Relaxed crystal structures

MnFe3Rh4 (Im-3m), relaxed in r2SCAN:
{"group": "Im-3m", "cell": {"a": 6.014}, "sites": [["Rh", "8c", 0.25, 0.25, 0.25], ["Fe", "6b", 0, 0.5, 0.5], ["Mn", "2a", 0, 0, 0]]}

Fe4Rh3Ir (Im-3m), relaxed in r2SCAN:
{"group": "Im-3m", "cell": {"a": 5.991}, "sites": [["Fe", "8c", 0.25, 0.25, 0.25], ["Rh", "6b", 0, 0.5, 0.5], ["Ir", "2a", 0, 0, 0]]}

Fe4RuRh3 (Im-3m), relaxed in r2SCAN:
{"group": "Im-3m", "cell": {"a": 5.989}, "sites": [["Fe", "8c", 0.25, 0.25, 0.25], ["Rh", "6b", 0, 0.5, 0.5], ["Ru", "2a", 0, 0, 0]]}

Fe4OsRh3 (Im-3m), relaxed in r2SCAN:
{"group": "Im-3m", "cell": {"a": 5.993}, "sites": [["Fe", "8c", 0.25, 0.25, 0.25], ["Rh", "6b", 0, 0.5, 0.5], ["Os", "2a", 0, 0, 0]]}

Fe4RuRh3 (P4/mmm), relaxed in r2SCAN:
{"group": "P4/mmm", "cell": {"a": 4.237, "c": 5.997}, "sites": [["Ru", "1a", 0, 0, 0], ["Rh", "1c", 0.5, 0.5, 0], ["Rh", "1b", 0, 0, 0.5], ["Rh", "1d", 0.5, 0.5, 0.5], ["Fe", "4i", 0, 0.5, 0.2486]]}

Fe3RuRh2 (P-3m1), relaxed in r2SCAN:
{"group": "P-3m1", "cell": {"a": 4.238, "c": 5.186}, "sites": [["Ru", "1a", 0, 0, 0], ["Rh", "2d", "1/3", "2/3", 0.3351], ["Fe", "1b", 0, 0, 0.5], ["Fe", "2d", "1/3", "2/3", 0.8352]]}

Fe5Rh3 (Im-3m), relaxed in PBE:
{"group": "Im-3m", "cell": {"a": 5.954}, "sites": [["Fe", "8c", 0.25, 0.25, 0.25], ["Rh", "6b", 0, 0.5, 0.5], ["Fe", "2a", 0, 0, 0]]}

Fe4RuRh3 (Cmmm), relaxed in r2SCAN:
{"group": "Cmmm", "cell": {"a": 5.994, "b": 11.98, "c": 2.996}, "sites": [["Ru", "2a", 0, 0, 0], ["Rh", "2b", 0.5, 0, 0], ["Rh", "4i", 0, 0.2506, 0], ["Fe", "8q", 0.2482, 0.1244, 0.5]]}

Fe4RuRh3 (P4/mmm), relaxed in r2SCAN:
{"group": "P4/mmm", "cell": {"a": 2.993, "c": 12.018}, "sites": [["Ru", "1a", 0, 0, 0], ["Rh", "1b", 0, 0, 0.5], ["Rh", "2g", 0, 0, 0.2511], ["Fe", "2h", 0.5, 0.5, 0.1233], ["Fe", "2h", 0.5, 0.5, 0.3742]]}
